Relaxed structures: Ta(110) on NaCl(001) (rock salt structure)

The metal film is strained to fit the substrate, and the learned potential PET-MAD placed it. DFT then relaxed the substrate's upper half and the film's two nearest planes, with the rest of the film rigid.

The substrate's slab alone (15 Cl and 15 Na atoms), relaxed in r2SCAN+rVV10:
30
Lattice="3.9366 3.9366 0 -7.8732 11.8098 0 0 0 26.6538" pbc="T T F"
Cl 0.001 0 5.5
Cl 0.001 3.937 5.5
Cl -3.935 7.873 5.5
Cl 0.001 7.873 5.5
Cl -3.935 11.81 5.5
Na 1.97 1.969 5.595
Na -1.966 5.905 5.595
Na 1.97 5.905 5.595
Na -5.903 9.842 5.595
Na -1.966 9.842 5.595
Na 0 0 8.342
Cl 1.968 1.968 8.342
Na 0 3.937 8.342
Cl -1.968 5.905 8.342
Cl 1.968 5.905 8.342
Na -3.937 7.873 8.342
Na 0 7.873 8.342
Cl -5.905 9.841 8.342
Cl -1.968 9.841 8.342
Na -3.937 11.81 8.342
Na 1.962 1.969 11.079
Na -1.971 5.909 11.083
Na 1.958 5.894 11.08
Cl -0.001 7.878 11.109
Na -5.893 9.846 11.078
Na -1.96 9.862 11.08
Cl -0.012 3.92 11.158
Cl -3.922 7.898 11.159
Cl -3.926 11.822 11.164
Cl -3.943 15.737 11.167

The substrate's slab alone (15 Cl and 15 Na atoms), relaxed in r2SCAN+rVV10:
30
Lattice="3.9366 3.9366 0 -7.8732 11.8098 0 0 0 26.6538" pbc="T T F"
Cl 0.001 0 5.5
Cl 0.001 3.937 5.5
Cl -3.935 7.873 5.5
Cl 0.001 7.873 5.5
Cl -3.935 11.81 5.5
Na 1.97 1.969 5.595
Na -1.966 5.905 5.595
Na 1.97 5.905 5.595
Na -5.903 9.842 5.595
Na -1.966 9.842 5.595
Na 0 0 8.342
Cl 1.968 1.968 8.342
Na 0 3.937 8.342
Cl -1.968 5.905 8.342
Cl 1.968 5.905 8.342
Na -3.937 7.873 8.342
Na 0 7.873 8.342
Cl -5.905 9.841 8.342
Cl -1.968 9.841 8.342
Na -3.937 11.81 8.342
Na -1.956 5.913 11.089
Na 1.98 5.913 11.089
Na -5.893 9.849 11.089
Na -1.956 9.849 11.089
Na -5.893 13.786 11.089
Cl 0.01 3.943 11.181
Cl -3.926 7.88 11.181
Cl 0.01 7.88 11.181
Cl -7.863 11.816 11.181
Cl -3.926 11.816 11.181

The strained film alone (40 Ta atoms), relaxed in r2SCAN+rVV10:
40
Lattice="3.9366 3.9366 0 -7.8732 11.8098 0 0 0 26.6538" pbc="T T F"
Ta 1.001 2.437 13.613
Ta -1.361 4.011 13.613
Ta 1.788 5.192 13.613
Ta -3.723 5.586 13.613
Ta -0.573 6.767 13.613
Ta -2.935 8.341 13.613
Ta -5.297 9.916 13.613
Ta -2.148 11.097 13.613
Ta -7.659 11.491 13.613
Ta -4.51 12.672 13.613
Ta -0.574 1.844 15.819
Ta 2.575 3.025 15.819
Ta 0.213 4.6 15.819
Ta -2.149 6.174 15.819
Ta 1 7.355 15.819
Ta -4.511 7.749 15.819
Ta -1.362 8.93 15.819
Ta -3.724 10.505 15.819
Ta -6.085 12.079 15.819
Ta -2.936 13.26 15.819
Ta 1.001 2.432 18.108
Ta -1.361 4.007 18.108
Ta 1.789 5.188 18.108
Ta -0.573 6.762 18.108
Ta -2.935 8.337 18.108
Ta 0.214 9.518 18.108
Ta -5.297 9.912 18.108
Ta -2.148 11.092 18.108
Ta -4.51 12.667 18.108
Ta -3.723 15.423 18.108
Ta -0.573 1.841 20.439
Ta 2.576 3.022 20.439
Ta 0.214 4.597 20.439
Ta -2.148 6.172 20.439
Ta 1.001 7.353 20.439
Ta -4.51 7.746 20.439
Ta -1.361 8.927 20.439
Ta -3.723 10.502 20.439
Ta -6.085 12.077 20.439
Ta -2.935 13.258 20.439
